Relaxed crystal structures

Ba2PF (R-3m), relaxed in r2SCAN+rVV10:
{"group": "R-3m", "cell": {"a": 4.522, "c": 19.067}, "sites": [["Ba", "6c", 0, 0, 0.2433], ["P", "3a", 0, 0, 0], ["F", "3b", 0, 0, 0.5]]}

RbBa2PCl2 (P-3m1), relaxed in r2SCAN+rVV10:
{"group": "P-3m1", "cell": {"a": 4.638, "c": 11.239}, "sites": [["P", "1a", 0, 0, 0], ["Ba", "2d", "1/3", "2/3", 0.1503], ["Cl", "2d", "1/3", "2/3", 0.6663], ["Rb", "1b", 0, 0, 0.5]]}

NaBa2PI2 (P-3m1), relaxed in r2SCAN+rVV10:
{"group": "P-3m1", "cell": {"a": 4.689, "c": 11.874}, "sites": [["P", "1a", 0, 0, 0], ["Ba", "2d", "1/3", "2/3", 0.1407], ["I", "2d", "1/3", "2/3", 0.6488], ["Na", "1b", 0, 0, 0.5]]}

RbLa2PS2 (P-3m1), relaxed in r2SCAN+rVV10:
{"group": "P-3m1", "cell": {"a": 4.291, "c": 11.092}, "sites": [["P", "1a", 0, 0, 0], ["La", "2d", "1/3", "2/3", 0.1589], ["S", "2d", "1/3", "2/3", 0.705], ["Rb", "1b", 0, 0, 0.5]]}

CsLa2PS2 (P-3m1), relaxed in r2SCAN+rVV10:
{"group": "P-3m1", "cell": {"a": 4.299, "c": 11.529}, "sites": [["P", "1a", 0, 0, 0], ["La", "2d", "1/3", "2/3", 0.1527], ["S", "2d", "1/3", "2/3", 0.7168], ["Cs", "1b", 0, 0, 0.5]]}

CsBa2PCl2 (P63/mmc), relaxed in r2SCAN+rVV10:
{"group": "P6_3/mmc", "cell": {"a": 4.648, "c": 23.505}, "sites": [["P", "2a", 0, 0, 0], ["Ba", "4f", "1/3", "2/3", 0.0717], ["Cl", "4f", "1/3", "2/3", 0.6592], ["Cs", "2b", 0, 0, 0.25]]}

RbBa2PCl2 (P63/mmc), relaxed in r2SCAN+rVV10:
{"group": "P6_3/mmc", "cell": {"a": 4.604, "c": 22.954}, "sites": [["P", "2a", 0, 0, 0], ["Ba", "4f", "1/3", "2/3", 0.0741], ["Cl", "4f", "1/3", "2/3", 0.6649], ["Rb", "2b", 0, 0, 0.25]]}

KSr2PCl2 (P63/mmc), relaxed in r2SCAN:
{"group": "P6_3/mmc", "cell": {"a": 4.403, "c": 21.932}, "sites": [["P", "2a", 0, 0, 0], ["Sr", "4f", "1/3", "2/3", 0.0711], ["Cl", "4f", "1/3", "2/3", 0.6631], ["K", "2b", 0, 0, 0.25]]}

RbBa2PBr2 (P63/mmc), relaxed in r2SCAN:
{"group": "P6_3/mmc", "cell": {"a": 4.708, "c": 24.266}, "sites": [["P", "2a", 0, 0, 0], ["Ba", "4f", "1/3", "2/3", 0.069], ["Br", "4f", "1/3", "2/3", 0.6623], ["Rb", "2b", 0, 0, 0.25]]}

KBa2PCl2 (P63/mmc), relaxed in r2SCAN:
{"group": "P6_3/mmc", "cell": {"a": 4.589, "c": 22.882}, "sites": [["P", "2a", 0, 0, 0], ["Ba", "4f", "1/3", "2/3", 0.0749], ["Cl", "4f", "1/3", "2/3", 0.6684], ["K", "2b", 0, 0, 0.25]]}

KBa2PCl2 (P63/mmc), relaxed in r2SCAN+rVV10:
{"group": "P6_3/mmc", "cell": {"a": 4.559, "c": 22.66}, "sites": [["P", "2a", 0, 0, 0], ["Ba", "4f", "1/3", "2/3", 0.0757], ["Cl", "4f", "1/3", "2/3", 0.6688], ["K", "2b", 0, 0, 0.25]]}

KBa2PCl2 (P-3m1), relaxed in r2SCAN+rVV10:
{"group": "P-3m1", "cell": {"a": 4.605, "c": 10.922}, "sites": [["P", "1a", 0, 0, 0], ["Ba", "2d", "1/3", "2/3", 0.1556], ["Cl", "2d", "1/3", "2/3", 0.6542], ["K", "1b", 0, 0, 0.5]]}

KBa2PCl2 (P63mc), relaxed in r2SCAN+rVV10:
{"group": "P6_3mc", "cell": {"a": 4.565, "c": 22.423}, "sites": [["Cl", "2a", 0, 0, 0], ["Ba", "2b", "1/3", "2/3", 0.0965], ["P", "2b", "1/3", "2/3", 0.6732], ["Ba", "2a", 0, 0, 0.2494], ["Cl", "2b", "1/3", "2/3", 0.3435], ["K", "2b", "1/3", "2/3", 0.9196]]}

CsLa2PS2 (P63/mmc), relaxed in r2SCAN+rVV10:
{"group": "P6_3/mmc", "cell": {"a": 4.297, "c": 23.034}, "sites": [["P", "2a", 0, 0, 0], ["La", "4f", "1/3", "2/3", 0.0764], ["S", "4f", "1/3", "2/3", 0.6418], ["Cs", "2b", 0, 0, 0.25]]}

CsLa2PS2 (R-3m), relaxed in r2SCAN+rVV10:
{"group": "R-3m", "cell": {"a": 4.296, "c": 69.112}, "sites": [["La", "3a", 0, 0, 0], ["La", "3b", 0, 0, 0.5], ["La", "6c", 0, 0, 0.116], ["P", "6c", 0, 0, 0.1918], ["Cs", "6c", 0, 0, 0.2752], ["S", "6c", 0, 0, 0.3554], ["S", "6c", 0, 0, 0.4275]]}
